Relaxed surfaces of BaTe21Nd18 (P-62m)

Miller indices refer to the conventional cell with roughly a = 7.8 Å, c = 26.6 Å. A slab's termination, or an adsorbate's site, needn't be the most stable one. Unless it was free, the lattice is the bulk crystal's, which may come from another functional.

A (21-30) slab (5 Ba, 90 Nd and 105 Te atoms), relaxed in r2SCAN+rVV10 with the first 143 atoms held:
200
Lattice="20.4907 0 0 0 26.5949 0 0 0 32.7217" pbc="T T F"
Te 5.367 0 12.126
Nd 19.027 1.958 12.125
Te 12.196 3.715 12.127
Nd 5.366 5.482 12.131
Te 19.027 7.373 12.125
Nd 12.197 9.283 12.127
Nd 12.197 17.312 12.127
Te 19.027 19.222 12.125
Nd 5.366 21.113 12.131
Te 12.196 22.88 12.127
Nd 19.027 24.637 12.125
Te 9.757 0 12.97
Nd 2.927 1.958 12.97
Te 16.59 3.715 12.97
Nd 9.753 5.482 12.967
Te 2.927 7.379 12.97
Nd 16.589 9.283 12.97
Te 9.741 11.036 12.956
Te 9.741 15.559 12.956
Nd 16.589 17.312 12.97
Te 2.927 19.216 12.97
Nd 9.753 21.113 12.967
Te 16.59 22.88 12.97
Nd 2.927 24.637 12.97
Te 14.149 0 13.815
Nd 7.318 1.958 13.815
Te 0.486 3.715 13.814
Nd 14.154 5.482 13.814
Te 7.318 7.379 13.815
Nd 0.487 9.283 13.814
Te 14.169 11.036 13.808
Te 14.169 15.559 13.808
Nd 0.487 17.312 13.814
Te 7.318 19.216 13.815
Nd 14.154 21.113 13.814
Te 0.486 22.88 13.814
Nd 7.318 24.637 13.815
Te 18.539 0 14.661
Nd 11.709 1.958 14.66
Te 4.878 3.715 14.662
Nd 18.538 5.482 14.666
Te 11.709 7.373 14.66
Nd 4.878 9.283 14.662
Te 18.535 11.036 14.681
Ba 11.709 13.297 14.66
Te 18.535 15.559 14.681
Nd 4.878 17.312 14.662
Te 11.709 19.222 14.66
Nd 18.538 21.113 14.666
Te 4.878 22.88 14.662
Nd 11.709 24.637 14.66
Te 2.439 0 15.505
Nd 16.1 1.958 15.506
Te 9.271 3.715 15.505
Nd 2.435 5.482 15.502
Te 16.1 7.379 15.506
Nd 9.271 9.283 15.505
Te 2.423 11.036 15.492
Te 2.423 15.559 15.492
Nd 9.271 17.312 15.505
Te 16.1 19.216 15.506
Nd 2.435 21.113 15.502
Te 9.271 22.88 15.505
Nd 16.1 24.637 15.506
Te 13.659 3.715 16.349
Nd 6.836 5.482 16.349
Nd 13.659 9.283 16.349
Te 6.85 11.036 16.344
Te 6.85 15.559 16.344
Nd 13.659 17.312 16.349
Nd 6.836 21.113 16.349
Te 13.659 22.88 16.349
Te 6.831 0 16.35
Nd 0 1.958 16.351
Te 0 7.379 16.351
Te 0 19.216 16.351
Nd 0 24.637 16.351
Te 11.221 0 17.196
Nd 4.391 1.958 17.196
Te 18.051 3.715 17.197
Nd 11.22 5.482 17.201
Te 4.391 7.373 17.196
Nd 18.051 9.283 17.197
Te 11.217 11.036 17.216
Ba 4.391 13.297 17.196
Te 11.217 15.559 17.216
Nd 18.051 17.312 17.197
Te 4.391 19.222 17.196
Nd 11.22 21.113 17.201
Te 18.051 22.88 17.197
Nd 4.391 24.637 17.196
Te 15.612 0 18.04
Nd 8.782 1.958 18.041
Te 1.953 3.715 18.04
Nd 15.608 5.482 18.037
Te 8.782 7.379 18.041
Nd 1.953 9.283 18.04
Te 15.596 11.036 18.027
Te 15.596 15.559 18.027
Nd 1.953 17.312 18.04
Te 8.782 19.216 18.041
Nd 15.608 21.113 18.037
Te 1.953 22.88 18.04
Nd 8.782 24.637 18.041
Te 20.003 0 18.885
Nd 13.173 1.958 18.886
Te 6.341 3.715 18.884
Nd 20.008 5.482 18.884
Te 13.173 7.379 18.886
Nd 6.341 9.283 18.885
Te 20.023 11.036 18.879
Te 20.023 15.559 18.879
Nd 6.341 17.312 18.885
Te 13.173 19.216 18.886
Nd 20.008 21.113 18.884
Te 6.341 22.88 18.884
Nd 13.173 24.637 18.886
Te 3.903 0 19.731
Nd 17.563 1.958 19.731
Te 10.733 3.715 19.733
Nd 3.902 5.482 19.736
Te 17.563 7.373 19.731
Nd 10.733 9.283 19.732
Ba 17.563 13.297 19.731
Nd 10.733 17.312 19.732
Te 17.563 19.222 19.731
Nd 3.902 21.113 19.736
Te 10.733 22.88 19.733
Nd 17.563 24.637 19.731
Te 3.899 11.036 19.752
Te 3.899 15.559 19.752
Nd 1.464 1.958 20.576
Te 15.126 3.715 20.575
Nd 8.289 5.482 20.572
Te 1.464 7.379 20.576
Nd 15.126 9.283 20.575
Te 8.278 11.036 20.562
Te 8.278 15.559 20.562
Nd 15.126 17.312 20.575
Te 1.464 19.216 20.576
Nd 8.289 21.113 20.572
Te 15.126 22.88 20.575
Nd 1.464 24.637 20.576
Te 3.682 0 8.148
Te 8.199 0 8.884
Nd 1.482 2.005 9.257
Nd 1.482 24.59 9.257
Te 19.433 3.804 9.464
Te 19.433 22.791 9.464
Te 12.641 0 9.684
Nd 5.751 1.877 9.775
Nd 5.751 24.718 9.775
Te 3.478 3.971 10.27
Te 3.478 22.624 10.27
Te 17.044 0 10.545
Nd 10.183 1.842 10.595
Nd 10.183 24.753 10.595
Nd 17.144 5.552 10.704
Nd 17.144 21.043 10.704
Te 7.837 3.874 11.071
Te 14.631 7.452 11.127
Te 14.631 19.143 11.127
Te 7.837 22.721 11.071
Nd 14.613 1.846 11.406
Nd 0.93 5.412 11.403
Nd 0.93 21.183 11.403
Nd 14.613 24.749 11.406
Te 0.944 0 11.498
Nd 12.748 5.611 21.265
Nd 12.748 20.984 21.265
Nd 19.567 9.427 21.403
Te 12.691 11.101 21.387
Te 12.691 15.494 21.387
Nd 19.567 17.168 21.403
Te 19.522 3.665 21.596
Te 5.858 7.21 21.571
Te 5.858 19.385 21.571
Te 19.522 22.93 21.596
Nd 16.989 5.497 22
Nd 16.989 21.098 22
Nd 3.471 9.222 22.215
Nd 3.471 17.373 22.215
Te 10.187 7.193 22.348
Te 17.078 10.907 22.253
Te 17.078 15.687 22.253
Te 10.187 19.402 22.348
Ba 10.165 13.297 22.556
Ba 3.317 13.297 22.681
Nd 7.825 9.353 23.053
Nd 7.825 17.242 23.053
Te 14.674 7.249 23.201
Te 14.674 19.346 23.201
Te 1.056 10.699 23.309
Te 1.056 15.896 23.309
Nd 12.156 9.113 23.586
Nd 12.156 17.482 23.586
Te 5.353 10.78 24.032
Te 5.353 15.815 24.032
Te 9.923 10.682 24.877
Te 9.923 15.913 24.877

A (11-22) slab (3 Ba, 54 Nd and 63 Te atoms), relaxed in r2SCAN+rVV10 with the first 62 atoms held:
120
Lattice="13.4143 0 0 0 27.6997 0 0 0 30.2566" pbc="T T F"
Te 2.254 15.303 12.24
Te 11.16 15.303 12.24
Te 6.707 15.294 12.271
Nd 2.236 24.738 12.31
Nd 6.707 24.737 12.31
Nd 11.179 24.738 12.31
Ba 0 12.767 12.857
Nd 2.234 8.552 12.974
Nd 6.707 8.552 12.976
Nd 11.18 8.552 12.974
Nd 4.466 4.542 13.148
Nd 8.948 4.542 13.148
Te 0 22.689 13.06
Te 4.473 22.69 13.057
Te 8.941 22.69 13.057
Nd 0 4.54 13.156
Nd 2.236 0.797 13.405
Nd 6.707 0.797 13.405
Nd 11.179 0.797 13.405
Nd 2.241 20.633 13.801
Nd 6.707 20.63 13.809
Nd 11.174 20.633 13.801
Te 4.471 18.449 14.512
Te 8.943 18.449 14.512
Te 0 18.455 14.514
Te 0 9.868 14.724
Te 4.453 9.877 14.693
Te 8.961 9.877 14.693
Te 2.236 6.002 14.921
Te 6.707 5.996 14.919
Te 11.179 6.002 14.921
Te 0 2.123 15.137
Te 4.473 2.123 15.135
Te 8.941 2.123 15.135
Nd 2.234 16.26 15.218
Nd 6.707 16.26 15.221
Nd 11.18 16.26 15.218
Te 2.236 25.895 15.336
Te 6.707 25.895 15.337
Te 11.178 25.895 15.336
Te 0 14.211 15.989
Te 4.453 14.22 15.958
Te 8.961 14.22 15.958
Nd 0 23.655 16.028
Nd 4.471 23.655 16.028
Nd 8.943 23.655 16.028
Ba 6.707 11.684 16.575
Nd 0 7.469 16.694
Nd 4.473 7.47 16.692
Nd 8.941 7.47 16.692
Te 2.234 21.607 16.775
Te 6.707 21.606 16.778
Te 11.18 21.607 16.775
Nd 2.241 3.459 16.866
Nd 6.707 3.457 16.874
Nd 11.174 3.459 16.866
Nd 0 27.414 17.123
Nd 4.471 27.414 17.123
Nd 8.943 27.414 17.123
Nd 0 19.548 17.527
Nd 4.466 19.55 17.519
Nd 8.948 19.55 17.519
Te 2.237 0.227 8.152
Te 6.707 0.225 8.154
Te 11.178 0.227 8.152
Nd 0 25.785 8.949
Nd 4.473 25.782 8.953
Nd 8.942 25.782 8.953
Te 2.23 23.585 9.169
Te 6.707 23.582 9.164
Te 11.184 23.585 9.169
Nd 0 1.66 9.924
Nd 4.471 1.66 9.924
Nd 8.944 1.66 9.924
Nd 0 21.649 10.276
Nd 4.466 21.671 10.266
Nd 8.948 21.671 10.266
Te 2.251 19.425 10.615
Te 6.707 19.439 10.605
Te 11.163 19.425 10.615
Te 2.234 3.391 11.274
Te 6.707 3.391 11.274
Te 11.181 3.391 11.274
Nd 4.512 17.425 11.717
Nd 8.902 17.425 11.717
Nd 0 17.473 11.711
Te 0 26.923 11.797
Te 4.471 26.923 11.798
Te 8.943 26.923 11.798
Te 2.245 8.745 18.392
Te 6.707 8.737 18.395
Te 11.169 8.745 18.392
Te 6.707 17.449 18.42
Te 2.244 17.462 18.394
Te 11.171 17.462 18.394
Te 0 4.968 18.649
Te 4.473 4.978 18.657
Te 8.941 4.978 18.657
Nd 4.459 15.082 18.886
Nd 8.955 15.082 18.886
Nd 0 15.164 18.889
Te 2.237 0.878 18.999
Te 6.707 0.878 19.001
Te 11.177 0.878 18.999
Te 6.707 13.241 19.69
Te 2.2 13.451 20.058
Te 11.214 13.451 20.058
Ba 0 10.729 20.203
Nd 0 2.628 20.558
Nd 4.473 2.631 20.567
Nd 8.941 2.631 20.567
Nd 2.262 6.57 20.771
Nd 6.707 6.586 20.8
Nd 11.153 6.57 20.771
Te 4.455 7.83 22.246
Te 8.959 7.83 22.246
Te 0 7.975 22.195
Te 2.231 3.723 22.291
Te 6.707 3.71 22.297
Te 11.183 3.723 22.291

A (10-10) slab (2 Ba, 36 Nd and 42 Te atoms), relaxed in r2SCAN+rVV10:
80
Lattice="7.7448 0 0 0 26.5949 0 0 0 27.0156" pbc="T T F"
Te 2.845 10.782 7.68
Te 2.845 15.813 7.68
Te 5.075 3.725 7.775
Te 0.085 7.354 7.792
Te 0.085 19.241 7.792
Te 5.075 22.87 7.775
Te 2.267 0 7.947
Nd 7.572 1.945 8.331
Nd 2.599 5.565 8.306
Nd 5.332 9.186 8.261
Nd 5.332 17.409 8.261
Nd 2.599 21.03 8.306
Nd 7.572 24.65 8.331
Ba 3.825 13.297 9.888
Nd 1.413 9.344 10.01
Nd 1.413 17.251 10.01
Nd 3.704 1.951 10.053
Nd 6.464 5.545 10.053
Nd 6.464 21.05 10.053
Nd 3.704 24.643 10.053
Te 6.587 11.131 10.186
Te 6.587 15.464 10.186
Te 6.268 0 10.334
Te 1.232 3.758 10.264
Te 3.929 7.435 10.307
Te 3.929 19.16 10.307
Te 1.232 22.837 10.264
Te 5.112 3.745 12.346
Te 0.011 7.454 12.349
Te 2.606 11.121 12.332
Te 2.606 15.474 12.332
Te 0.011 19.141 12.349
Te 5.112 22.85 12.346
Te 2.524 0 12.377
Nd 7.699 1.967 12.394
Nd 2.547 5.56 12.372
Nd 2.547 21.035 12.372
Nd 7.699 24.627 12.394
Nd 5.2 9.388 12.456
Nd 5.2 17.207 12.456
Te 6.396 0 14.638
Nd 3.827 1.967 14.621
Nd 6.42 5.56 14.644
Nd 1.327 9.388 14.559
Nd 1.327 17.207 14.559
Nd 6.42 21.035 14.644
Nd 3.827 24.627 14.621
Te 1.24 3.745 14.67
Te 3.883 7.454 14.667
Te 6.479 11.121 14.683
Te 6.479 15.474 14.683
Te 3.883 19.141 14.667
Te 1.24 22.85 14.67
Te 2.396 0 16.681
Te 0.057 7.435 16.708
Te 0.057 19.16 16.708
Te 5.104 3.758 16.752
Te 2.714 11.131 16.829
Te 2.714 15.464 16.829
Te 5.104 22.837 16.752
Nd 7.576 1.951 16.962
Nd 2.591 5.545 16.962
Nd 5.286 9.344 17.006
Nd 5.286 17.251 17.006
Nd 2.591 21.05 16.962
Nd 7.576 24.643 16.962
Ba 7.697 13.297 17.127
Nd 3.7 1.945 18.684
Nd 6.471 5.565 18.71
Nd 6.471 21.03 18.71
Nd 3.7 24.65 18.684
Nd 1.46 9.186 18.755
Nd 1.46 17.409 18.755
Te 6.139 0 19.068
Te 1.202 3.725 19.241
Te 3.957 7.354 19.224
Te 3.957 19.241 19.224
Te 1.202 22.87 19.241
Te 6.718 10.782 19.336
Te 6.718 15.813 19.336

A (11-23) slab (3 Ba, 54 Nd and 63 Te atoms), relaxed in r2SCAN+rVV10 with the first 65 atoms held:
120
Lattice="13.4143 0 0 6.7072 29.0215 0 0 0 30.883" pbc="T T F"
Te 6.707 23.55 12.329
Te 11.18 23.551 12.327
Te 15.648 23.551 12.327
Nd 8.948 21.416 12.8
Nd 13.414 21.412 12.808
Nd 17.881 21.416 12.8
Te 6.707 19.165 13.229
Te 11.179 19.159 13.226
Te 15.65 19.159 13.226
Nd 2.236 0.244 13.415
Nd 6.707 0.244 13.415
Nd 11.179 0.244 13.415
Nd 4.466 3.991 13.64
Nd 8.948 3.991 13.64
Nd 13.414 3.988 13.648
Nd 4.473 16.898 13.646
Nd 8.941 16.898 13.646
Nd 13.414 16.897 13.649
Nd 2.234 7.991 13.981
Nd 6.707 7.99 13.984
Nd 11.18 7.991 13.981
Te 6.707 14.767 14.148
Te 11.16 14.779 14.119
Te 15.669 14.779 14.119
Ba 13.414 12.186 14.406
Te 8.943 26.438 14.997
Te 13.414 26.438 14.998
Te 17.885 26.438 14.997
Te 4.473 1.338 15.301
Te 8.941 1.338 15.301
Te 13.414 1.337 15.303
Nd 6.707 24.127 15.397
Nd 11.179 24.127 15.397
Nd 15.65 24.127 15.397
Te 2.236 5.212 15.586
Te 6.707 5.206 15.583
Te 11.179 5.212 15.586
Te 4.453 9.084 15.857
Te 8.961 9.084 15.857
Te 13.414 9.071 15.886
Te 8.941 22.001 15.875
Te 13.414 22 15.878
Te 17.887 22.001 15.875
Nd 11.174 19.866 16.349
Nd 15.655 19.866 16.349
Nd 6.707 19.862 16.357
Te 4.471 17.609 16.775
Te 8.943 17.609 16.775
Te 13.414 17.615 16.777
Nd 6.707 27.715 16.964
Nd 11.179 27.715 16.964
Nd 15.65 27.715 16.964
Nd 2.241 2.441 17.189
Nd 6.707 2.438 17.197
Nd 11.174 2.441 17.189
Nd 6.707 15.347 17.197
Nd 11.18 15.348 17.195
Nd 15.649 15.348 17.195
Nd 4.473 6.441 17.53
Nd 8.941 6.441 17.53
Nd 13.414 6.44 17.532
Te 4.453 13.229 17.667
Te 8.961 13.229 17.667
Te 13.414 13.216 17.697
Ba 6.707 10.636 17.955
Te 2.238 0.352 8.146
Te 11.176 0.352 8.146
Te 6.707 0.348 8.15
Te 8.936 24.935 8.478
Te 13.414 24.932 8.469
Te 17.893 24.935 8.478
Nd 6.707 27.139 8.627
Nd 11.18 27.133 8.632
Nd 15.649 27.133 8.632
Nd 6.707 22.92 9.413
Nd 11.173 22.946 9.405
Nd 15.656 22.946 9.405
Te 8.957 20.673 9.475
Te 13.414 20.685 9.473
Te 17.872 20.673 9.475
Nd 4.474 1.532 10.093
Nd 8.941 1.532 10.093
Nd 13.414 1.529 10.088
Nd 6.707 18.615 10.309
Nd 11.214 18.562 10.309
Nd 15.615 18.562 10.309
Te 4.453 16.377 10.419
Te 8.962 16.377 10.419
Te 13.414 16.406 10.508
Ba 6.707 14.099 10.986
Te 2.232 3.09 11.636
Te 6.707 3.094 11.638
Te 11.182 3.09 11.636
Te 6.707 27.874 11.614
Te 11.178 27.877 11.616
Te 15.65 27.877 11.616
Nd 8.947 25.595 11.725
Nd 13.414 25.596 11.717
Nd 17.882 25.595 11.725
Te 8.943 28.625 18.975
Te 13.414 28.619 18.977
Te 17.886 28.625 18.975
Te 4.483 3.69 19.139
Te 8.932 3.69 19.139
Te 13.414 3.674 19.131
Te 2.247 7.418 19.334
Te 11.167 7.418 19.334
Te 6.707 7.492 19.384
Nd 4.471 1.144 20.782
Nd 8.943 1.144 20.782
Nd 13.414 1.141 20.79
Nd 2.238 5.026 21.457
Nd 6.707 5.008 21.492
Nd 11.176 5.026 21.457
Te 2.24 1.962 22.622
Te 6.707 1.953 22.628
Te 11.175 1.962 22.622
Te 13.414 5.925 23.136
Te 4.474 5.972 23.129
Te 8.941 5.972 23.129

A (20-21) slab (4 Ba, 72 Nd and 84 Te atoms), relaxed in r2SCAN+rVV10 with the first 58 atoms held:
160
Lattice="7.7448 0 0 3.8724 53.6111 0 0 0 28.9277" pbc="T T F"
Nd 2.579 19.828 12.119
Te 1.29 2.287 12.157
Ba 3.872 38.74 12.245
Te 5.162 21.582 12.333
Nd 6.451 4.041 12.371
Te 6.475 40.984 12.528
Te 3.872 5.923 12.614
Nd 7.745 23.325 12.554
Nd 9.037 42.722 12.747
Te 2.581 25.267 12.8
Nd 1.29 7.812 12.853
Nd 7.745 27.209 13.044
Te 3.872 44.618 12.986
Te 6.443 9.553 13.053
Nd 6.46 46.494 13.223
Te 5.162 28.953 13.262
Te 9.038 48.247 13.444
Nd 2.579 30.705 13.49
Te 6.443 14.041 13.619
Te 7.745 32.588 13.723
Nd 3.872 49.991 13.664
Nd 1.29 15.777 13.858
Te 6.454 51.933 13.908
Nd 5.162 34.478 13.959
Te 3.872 17.666 14.094
Nd 7.745 0.264 14.153
Te 10.316 36.214 14.198
Nd 6.451 19.549 14.327
Te 5.165 2.007 14.373
Nd 2.587 3.761 14.594
Te 9.035 21.302 14.554
Te 7.745 5.637 14.831
Nd 3.872 23.045 14.773
Te 10.316 40.702 14.764
Te 6.454 24.988 15.017
Nd 5.162 42.443 14.964
Nd 5.165 7.532 15.07
Te 7.745 44.332 15.203
Te 2.603 9.271 15.289
Nd 3.872 26.93 15.262
Nd 10.323 46.214 15.446
Te 9.035 28.673 15.484
Ba 7.745 11.515 15.572
Nd 6.451 30.427 15.698
Te 5.162 47.968 15.66
Te 2.603 13.759 15.855
Te 3.872 32.309 15.941
Nd 7.745 49.711 15.882
Nd 5.165 15.497 16.074
Te 10.326 51.653 16.127
Nd 9.035 34.198 16.18
Te 7.745 17.393 16.313
Te 6.443 35.939 16.38
Nd 7.745 53.595 16.372
Nd 2.587 19.269 16.55
Te 1.29 1.728 16.59
Nd 6.451 3.48 16.817
Te 5.165 21.022 16.771
Te 6.593 43.655 7.467
Te 5.152 22.169 7.852
Te 3.86 6.314 8.044
Nd 6.423 4.615 8.361
Te 6.601 9.777 8.401
Te 2.326 25.82 8.419
Te 3.721 45.514 8.44
Nd 7.625 23.845 8.529
Te 5.092 29.526 8.667
Nd 9.285 43.518 8.673
Nd 1.416 8.216 8.775
Nd 6.548 46.697 8.946
Te 8.936 48.831 8.883
Te 6.529 14.924 9.041
Nd 7.601 27.702 8.992
Te 7.821 33.128 9.166
Nd 2.587 31.258 9.388
Te 6.238 52.467 9.517
Te 3.755 18.25 9.554
Te 2.85 36.612 9.605
Nd 3.756 50.508 9.572
Te 5.029 2.387 9.773
Nd 1.388 16.248 9.784
Nd 7.72 0.825 9.92
Nd 5.318 34.905 9.857
Nd 6.241 20.141 9.953
Te 9.007 21.678 10.016
Nd 2.629 4.359 10.205
Nd 3.725 23.575 10.28
Te 10.482 41.281 10.27
Nd 5.265 43.202 10.39
Te 7.818 6.159 10.54
Nd 5.243 7.912 10.492
Nd 3.745 27.498 10.736
Ba 5.568 12.076 10.758
Te 6.309 25.528 10.751
Te 2.755 9.856 10.905
Te 7.847 44.904 10.979
Nd 10.316 46.81 10.993
Te 8.996 29.244 11.145
Nd 6.466 31.028 11.175
Te 5.197 48.454 11.205
Nd 7.646 50.306 11.383
Te 2.713 14.187 11.493
Nd 5.189 16.194 11.538
Te 3.902 32.842 11.609
Nd 9.149 34.8 11.634
Te 10.257 52.22 11.784
Nd 3.799 0.519 11.908
Te 7.743 17.996 11.879
Te 6.592 36.545 12.03
Te 3.85 5.323 17.033
Te 6.488 40.383 16.964
Nd 7.7 22.743 17.079
Te 2.477 24.736 17.085
Nd 9.087 42.117 17.308
Te 3.855 44.063 17.289
Nd 1.381 7.288 17.487
Te 6.484 9.038 17.521
Nd 7.645 26.627 17.567
Te 5.144 28.414 17.618
Nd 6.414 45.881 17.742
Te 8.97 47.654 17.798
Nd 2.623 30.167 18.024
Te 7.81 32.015 18.036
Nd 1.328 15.308 18.242
Nd 3.729 49.412 18.172
Te 6.3 51.386 18.171
Te 6.452 13.573 18.269
Te 3.878 17.243 18.445
Nd 5.34 33.904 18.519
Te 2.798 35.685 18.541
Nd 11.482 53.341 18.644
Nd 6.585 18.901 18.658
Ba 7.986 37.848 18.815
Te 5.14 1.612 18.908
Nd 3.794 22.629 18.889
Nd 2.377 3.154 18.984
Nd 5.172 42.049 19.115
Nd 5.235 6.936 19.236
Te 9.072 20.752 19.223
Te 7.659 5.03 19.328
Nd 3.774 26.381 19.342
Te 6.271 24.44 19.432
Te 10.427 40.339 19.465
Nd 10.297 45.609 19.536
Nd 6.496 29.95 19.803
Te 7.733 43.786 19.757
Nd 7.566 49.214 19.94
Te 2.654 8.054 20.125
Te 8.996 28.077 20.074
Nd 9.225 33.572 20.24
Te 5.05 47.38 20.252
Nd 5.312 15.479 20.421
Nd 7.625 53.053 20.398
Te 3.99 31.702 20.496
Te 10.065 51.077 20.497
Nd 1.727 17.976 20.809
Te 6.811 35.296 20.871
Te 1.29 1.124 21.082
Te 2.362 14.963 21.248
Te 6.514 18.019 21.708

A (30-31) slab (5 Ba, 90 Nd and 105 Te atoms), relaxed in r2SCAN+rVV10 with the first 81 atoms held:
200
Lattice="7.7448 0 0 3.8724 80.0662 0 0 0 28.825" pbc="T T F"
Ba 3.872 39.19 12.185
Te 2.571 14.754 12.393
Te 6.475 41.444 12.374
Te 10.316 68.135 12.356
Nd 5.162 16.502 12.52
Nd 9.037 43.19 12.521
Nd 5.162 69.879 12.522
Te 7.745 18.399 12.68
Te 3.872 45.094 12.681
Te 7.745 71.776 12.68
Nd 2.579 20.289 12.844
Nd 6.46 46.979 12.839
Nd 10.323 73.668 12.834
Te 5.162 22.051 12.986
Te 9.038 48.739 12.987
Te 5.162 75.428 12.989
Nd 7.745 23.802 13.135
Nd 3.872 50.49 13.135
Nd 7.745 77.179 13.135
Te 2.581 25.752 13.299
Te 6.454 52.441 13.299
Te 10.326 79.13 13.298
Nd 3.872 1.014 13.463
Nd 7.745 27.703 13.463
Nd 3.872 54.392 13.463
Te 1.29 2.765 13.611
Te 5.162 29.454 13.608
Te 9.038 56.143 13.61
Nd 6.451 4.527 13.753
Nd 2.579 31.214 13.763
Nd 6.46 57.904 13.758
Te 3.872 6.417 13.917
Te 7.745 33.106 13.917
Te 3.872 59.788 13.916
Nd 1.29 8.314 14.078
Nd 5.162 35.003 14.075
Nd 9.037 61.692 14.076
Te 6.443 10.062 14.205
Te 2.571 36.748 14.241
Te 6.475 63.438 14.223
Ba 3.872 65.692 14.413
Te 6.443 14.57 14.584
Te 2.571 41.255 14.62
Te 6.475 67.946 14.602
Nd 5.162 43.003 14.747
Nd 9.037 69.692 14.749
Nd 1.29 16.314 14.75
Te 3.872 18.212 14.908
Te 7.745 44.9 14.908
Te 3.872 71.595 14.909
Nd 6.451 20.103 15.062
Nd 2.579 46.791 15.072
Nd 6.46 73.48 15.067
Te 1.29 21.863 15.217
Te 5.162 48.552 15.214
Te 9.038 75.241 15.215
Nd 3.872 23.614 15.362
Nd 7.745 50.303 15.362
Nd 3.872 76.992 15.362
Te 6.454 25.565 15.526
Te 2.581 52.254 15.527
Te 6.454 78.943 15.526
Nd 7.745 0.827 15.69
Nd 3.872 27.516 15.69
Nd 7.745 54.204 15.69
Te 5.165 2.578 15.838
Te 9.035 29.267 15.839
Te 5.162 55.956 15.836
Nd 2.587 4.339 15.986
Nd 6.451 31.028 15.981
Nd 10.323 57.716 15.991
Te 7.745 6.223 16.144
Te 3.872 32.918 16.145
Te 7.745 59.607 16.145
Nd 5.165 8.127 16.304
Nd 9.035 34.816 16.306
Nd 5.162 61.505 16.303
Te 6.443 36.563 16.432
Te 2.603 9.873 16.451
Te 10.316 63.249 16.469
Ba 7.745 12.127 16.64
Te 2.821 15.175 7.875
Te 7.778 18.764 8.098
Te 5.054 22.422 8.382
Nd 5.275 16.884 8.46
Nd 2.555 20.546 8.726
Te 2.282 26.108 8.885
Te 5.079 29.832 8.995
Nd 7.558 24.16 9.064
Te 7.817 33.459 9.34
Nd 7.577 28.014 9.394
Nd 2.58 31.603 9.647
Te 2.848 36.954 9.638
Te 6.498 69.007 9.861
Nd 5.316 35.261 9.966
Ba 3.784 12.769 10.12
Te 2.748 41.849 10.108
Te 6.577 14.789 10.219
Nd 1.364 16.68 10.187
Te 7.777 45.34 10.389
Te 3.86 72.089 10.373
Nd 6.431 20.41 10.504
Nd 9.131 70.151 10.52
Te 3.872 18.562 10.575
Nd 5.25 43.452 10.554
Te 5.112 48.936 10.616
Te 8.973 75.623 10.592
Te 1.219 22.189 10.836
Nd 3.721 23.989 10.827
Nd 6.428 73.772 10.84
Nd 2.591 47.103 10.889
Nd 3.732 27.889 11.144
Nd 3.795 77.342 11.145
Te 6.268 79.308 11.104
Te 5.123 2.962 11.209
Te 6.291 25.918 11.25
Nd 7.642 50.66 11.178
Te 10.134 52.619 11.162
Te 5.115 56.345 11.238
Nd 6.465 31.445 11.434
Nd 7.681 1.172 11.473
Te 2.748 9.773 11.482
Te 8.988 29.654 11.472
Nd 7.648 54.551 11.503
Te 7.801 6.52 11.575
Te 7.779 59.931 11.617
Nd 9.148 35.229 11.741
Nd 2.593 4.728 11.776
Te 3.9 33.271 11.798
Nd 10.331 58.106 11.805
Te 10.489 63.421 11.925
Nd 5.311 8.306 12.089
Te 6.593 36.995 12.066
Nd 5.249 61.771 12.084
Nd 5.235 69.613 16.744
Te 2.722 14.317 16.752
Te 6.507 40.977 16.771
Te 10.482 67.946 16.891
Te 7.773 18.043 17.025
Te 3.859 44.692 17.009
Nd 5.276 16.088 17.083
Nd 9.084 42.762 17.092
Nd 10.317 73.277 17.06
Te 7.789 71.445 17.234
Nd 2.593 19.868 17.387
Te 5.118 21.661 17.353
Nd 6.386 46.531 17.431
Te 8.937 48.324 17.406
Nd 7.676 76.83 17.352
Te 2.435 25.389 17.58
Te 6.233 52.081 17.554
Te 5.118 75.034 17.612
Nd 3.799 0.654 17.677
Nd 7.613 23.422 17.675
Nd 3.69 50.106 17.704
Te 10.143 78.761 17.726
Nd 6.445 4.224 17.973
Nd 7.622 27.311 18.005
Te 5.129 29.103 17.982
Nd 3.702 54 18.001
Te 1.244 2.385 18.233
Te 9.018 55.873 18.158
Te 3.937 59.429 18.173
Nd 1.358 7.865 18.275
Nd 2.609 30.866 18.32
Te 7.8 32.714 18.252
Nd 6.379 57.506 18.267
Te 3.913 5.987 18.466
Te 2.792 36.4 18.606
Te 6.614 63.127 18.602
Te 6.615 9.508 18.705
Nd 5.332 34.624 18.651
Nd 9.095 61.214 18.658
Ba 7.985 38.573 18.781
Nd 1.444 16.051 18.853
Nd 5.202 42.721 18.86
Te 6.722 14.358 19.182
Nd 6.455 19.709 19.176
Nd 2.557 46.323 19.161
Te 2.684 41.085 19.329
Nd 3.716 23.295 19.439
Nd 7.477 50.011 19.426
Te 3.944 17.855 19.483
Te 7.727 44.51 19.475
Nd 7.453 53.844 19.748
Te 1.212 21.48 19.827
Nd 3.722 27.14 19.762
Te 5.013 48.148 19.845
Te 6.179 25.188 19.947
Te 9.95 51.897 19.903
Nd 6.476 30.726 20.1
Nd 10.395 57.812 20.325
Nd 5.396 61.016 20.35
Nd 9.211 34.363 20.391
Te 8.968 28.864 20.452
Te 4.967 55.608 20.45
Te 3.975 32.509 20.723
Te 7.542 58.979 20.71
Te 6.799 36.113 20.947
Te 10.441 60.91 21.589
